Relaxed structures: Fd-3m Ge(100) on I-4 Hg2GeSe4(001)

4 cells of Ge(100) on 2 of Hg2GeSe4(001), with [001] along [010]; the film is strained by +1.2% and +1.2% in the plane and −1.1% along its normal. The learned potential PET-MAD placed the film on the substrate, for up to three pairs of terminations. DFT then relaxed up to 6 Å on each side of the interface, with the rest of the substrate held and the rest of the film rigid, and the same atoms of each slab alone.

The interface (Ge72H8Hg16Se32), relaxed in r2SCAN+rVV10:
128
Lattice="0 5.7278 0 -11.4556 0 0 0 0 57.6" pbc="T T F"
Hg -2.869 0 6.707
Se -10.265 1.366 6.832
Se -6.923 4.375 6.828
Se -4.727 1.613 6.957
Se -1.006 4.122 6.96
Hg -8.589 2.868 8.19
Ge -11.277 0.021 8.396
Ge -5.908 5.713 8.393
Hg -2.868 2.866 8.698
Se -1.426 1.017 9.914
Se -7.272 1.161 9.916
Se -9.914 4.573 9.914
Se -4.305 4.714 9.912
Hg -5.728 2.864 11.248
Hg 0 2.864 11.248
Se -9.679 1.368 12.587
Se -3.952 1.368 12.587
Se -7.504 4.359 12.587
Se -1.776 4.359 12.587
Hg -5.728 0 14.081
Hg 0 0 14.081
Ge -8.592 2.864 14.081
Ge -2.864 2.864 14.081
Se -7.096 1.776 15.574
Se -1.368 1.776 15.574
Se -10.087 3.952 15.574
Se -4.359 3.952 15.574
Hg -8.592 0 16.914
Hg -2.864 0 16.914
Se -10.368 1.496 18.253
Se -4.64 1.496 18.253
Se -6.815 4.232 18.253
Se -1.088 4.232 18.253
Ge -5.728 0 19.747
Ge 0 0 19.747
Hg -8.592 2.864 19.747
Hg -2.864 2.864 19.747
Se -7.223 1.088 21.24
Se -1.496 1.088 21.24
Se -9.96 4.64 21.24
Se -4.232 4.64 21.24
Hg -0.02 2.907 22.49
Hg -5.635 2.814 22.615
Se -9.743 1.361 23.783
Se -1.867 4.26 23.898
Se -7.675 4.026 23.954
Se -3.969 1.358 24.076
Hg -0.197 0.221 24.959
Ge -2.881 2.854 25.541
Hg -6.496 5.5 25.545
Ge -8.643 2.477 25.706
Se -10.505 3.965 26.565
Se -5.758 1.814 26.778
Se -3.889 4.554 26.886
Se -1.713 1.27 26.969
Hg -8.795 0.514 27.942
Ge -10.408 3.785 28.935
Ge -6.332 1.991 29.047
Ge -0.764 2.016 29.063
Ge -4.539 3.826 29.1
Ge -11.265 0.03 30.212
Ge -8.37 2.942 30.152
Ge -5.471 0.06 30.307
Ge -2.642 2.919 30.363
Ge -9.741 1.435 31.616
Ge -4.019 1.429 31.746
Ge -7.016 4.416 31.665
Ge -1.25 4.415 31.719
Ge -11.214 2.912 33.031
Ge -5.524 2.933 33.043
Ge -8.38 0.073 33.126
Ge -2.63 0.056 33.17
Ge -6.937 1.494 34.493
Ge -1.209 1.494 34.493
Ge -9.801 4.358 34.493
Ge -4.073 4.358 34.493
Ge -11.233 0.062 35.892
Ge -5.505 0.062 35.892
Ge -8.369 2.926 35.892
Ge -2.641 2.926 35.892
Ge -9.801 1.494 37.291
Ge -4.073 1.494 37.291
Ge -6.937 4.358 37.291
Ge -1.209 4.358 37.291
Ge -8.369 0.062 38.689
Ge -2.641 0.062 38.689
Ge -11.233 2.926 38.689
Ge -5.505 2.926 38.689
Ge -6.937 1.494 40.088
Ge -1.209 1.494 40.088
Ge -9.801 4.358 40.088
Ge -4.073 4.358 40.088
Ge -11.233 0.062 41.486
Ge -5.505 0.062 41.486
Ge -8.369 2.926 41.486
Ge -2.641 2.926 41.486
Ge -9.801 1.494 42.885
Ge -4.073 1.494 42.885
Ge -6.937 4.358 42.885
Ge -1.209 4.358 42.885
Ge -8.369 0.062 44.284
Ge -2.641 0.062 44.284
Ge -11.233 2.926 44.284
Ge -5.505 2.926 44.284
Ge -6.941 1.497 45.685
Ge -1.213 1.497 45.685
Ge -9.805 4.361 45.685
Ge -4.077 4.361 45.685
Ge -11.238 0.065 47.09
Ge -5.51 0.065 47.09
Ge -8.374 2.929 47.09
Ge -2.646 2.929 47.09
Ge -9.806 1.498 48.484
Ge -4.079 1.498 48.484
Ge -6.942 4.362 48.484
Ge -1.215 4.362 48.484
Ge -8.37 0.072 49.844
Ge -2.642 0.072 49.844
Ge -11.234 2.936 49.844
Ge -5.506 2.936 49.844
H -7.518 0.921 50.774
H -1.79 0.921 50.774
H -6.342 2.09 50.791
H -0.614 2.09 50.791
H -10.382 3.785 50.774
H -4.654 3.785 50.774
H -9.206 4.954 50.791
H -3.478 4.954 50.791

The strained slab of Fd-3m Ge(100) alone (Ge64H8), relaxed in r2SCAN+rVV10:
72
Lattice="0 5.7278 0 -11.4556 0 0 0 0 35.84" pbc="T T F"
Ge -6.819 1.939 6.87
Ge -1.092 1.938 6.869
Ge -10.82 3.667 7.67
Ge -5.092 3.667 7.671
Ge -5.886 0.152 8.438
Ge -0.158 0.152 8.438
Ge -8.607 2.87 8.439
Ge -2.879 2.87 8.439
Ge -10.071 1.43 9.896
Ge -4.343 1.431 9.896
Ge -7.323 4.411 9.896
Ge -1.595 4.411 9.896
Ge -5.82 2.933 11.255
Ge -0.092 2.933 11.255
Ge -8.674 0.079 11.368
Ge -2.946 0.079 11.368
Ge -7.248 1.504 12.714
Ge -1.52 1.504 12.714
Ge -10.111 4.368 12.714
Ge -4.384 4.368 12.714
Ge -5.816 0.072 14.113
Ge -0.088 0.072 14.113
Ge -8.68 2.936 14.113
Ge -2.952 2.936 14.113
Ge -10.111 1.504 15.511
Ge -4.384 1.504 15.511
Ge -7.248 4.368 15.511
Ge -1.52 4.368 15.511
Ge -8.68 0.072 16.91
Ge -2.952 0.072 16.91
Ge -5.816 2.936 16.91
Ge -0.088 2.936 16.91
Ge -7.248 1.504 18.309
Ge -1.52 1.504 18.309
Ge -10.111 4.368 18.309
Ge -4.384 4.368 18.309
Ge -5.816 0.072 19.707
Ge -0.088 0.072 19.707
Ge -8.68 2.936 19.707
Ge -2.952 2.936 19.707
Ge -10.111 1.504 21.106
Ge -4.384 1.504 21.106
Ge -7.248 4.368 21.106
Ge -1.52 4.368 21.106
Ge -8.68 0.072 22.505
Ge -2.952 0.072 22.505
Ge -5.816 2.936 22.505
Ge -0.088 2.936 22.505
Ge -7.252 1.507 23.905
Ge -1.524 1.507 23.905
Ge -10.115 4.371 23.905
Ge -4.388 4.371 23.905
Ge -5.821 0.075 25.311
Ge -0.093 0.075 25.311
Ge -8.684 2.939 25.311
Ge -2.957 2.939 25.311
Ge -10.117 1.508 26.705
Ge -4.389 1.508 26.705
Ge -7.253 4.372 26.705
Ge -1.525 4.372 26.705
Ge -8.68 0.083 28.065
Ge -2.952 0.083 28.065
Ge -5.816 2.946 28.065
Ge -0.088 2.946 28.065
H -7.829 0.932 28.995
H -2.101 0.932 28.995
H -6.652 2.1 29.012
H -0.924 2.1 29.012
H -10.693 3.796 28.995
H -4.965 3.796 28.995
H -9.516 4.964 29.012
H -3.788 4.964 29.012
